Relaxed structures: In0.875Al0.125As0.375P0.625/InP on InP(001)

Each layer is strained to the substrate's lattice, and an alloy is one quasirandom cell.

A superlattice of the two layers (Al4As11In44P37), relaxed in r2SCAN:
96
Lattice="8.3226 0 0 0 8.3226 0 0 0 35.4333" pbc="T T T"
Al 4.203 4.174 0.694
In 8.284 4.173 0.682
In 0.001 8.312 0.655
Al 4.167 8.311 0.658
As 2.178 4.185 2.094
P 6.14 4.186 2.078
As 2.182 8.297 2.101
As 6.144 8.301 2.102
In 2.109 2.082 3.631
In 6.205 2.133 3.579
In 2.105 6.237 3.717
In 6.209 6.192 3.664
As 8.302 2.097 5.142
P 8.303 6.222 5.148
As 4.176 2.096 5.2
P 4.176 6.223 5.196
In 4.163 4.203 6.727
In 8.321 4.199 6.716
In 4.208 8.278 6.676
In 8.272 8.281 6.662
P 2.09 4.174 8.193
P 6.233 4.172 8.194
As 2.086 8.314 8.19
P 6.233 8.311 8.195
In 2.122 2.128 9.707
In 6.207 2.082 9.659
In 2.122 6.198 9.724
In 6.207 6.24 9.675
P 8.31 2.097 11.088
P 8.31 6.227 11.087
P 4.182 2.095 11.258
P 4.182 6.229 11.255
Al 4.214 4.17 12.547
In 0.002 8.318 12.51
Al 4.168 8.316 12.497
In 8.27 4.168 12.559
As 2.185 4.184 13.941
As 2.19 8.299 13.944
As 6.139 8.302 13.949
P 6.131 4.184 13.96
In 6.197 2.12 15.442
In 2.118 2.083 15.476
In 6.201 6.206 15.528
In 2.113 6.238 15.562
As 8.31 2.087 16.979
P 8.31 6.235 16.981
As 4.169 2.087 17.07
P 4.167 6.235 17.064
In 8.321 4.202 18.525
In 8.311 8.281 18.511
In 4.16 4.204 18.583
In 4.169 8.279 18.569
P 2.064 4.177 20.023
P 6.256 4.176 20.025
P 2.063 8.307 20.004
P 6.256 8.307 20.023
In 2.072 2.076 21.473
In 6.248 2.08 21.479
In 2.072 6.246 21.505
In 6.249 6.242 21.512
P 4.159 2.079 22.946
P 0.001 2.079 22.958
P 0.001 6.243 22.982
P 4.159 6.243 22.969
In 0 0.005 24.439
In 4.161 0.005 24.435
In 0 4.156 24.437
In 4.16 4.156 24.433
P 2.079 0.002 25.908
P 6.243 0.002 25.908
P 2.079 4.159 25.907
P 6.243 4.159 25.907
In 2.075 2.081 27.381
In 6.248 2.08 27.382
In 2.075 6.242 27.378
In 6.248 6.243 27.379
P 4.16 2.079 28.836
P 4.16 6.243 28.837
P 0.002 2.079 28.867
P 0.002 6.243 28.868
In 0.005 0.001 30.349
In 4.157 0.001 30.305
In 0.001 4.16 30.345
In 4.162 4.16 30.299
P 2.105 0.004 31.81
P 6.219 0.004 31.791
P 2.106 4.157 31.793
P 6.218 4.157 31.79
In 2.132 2.09 33.284
In 6.195 2.08 33.27
In 2.132 6.233 33.268
In 6.195 6.242 33.253
P 8.318 6.234 34.64
P 8.318 2.089 34.665
P 4.171 6.235 34.834
P 4.171 2.088 34.858
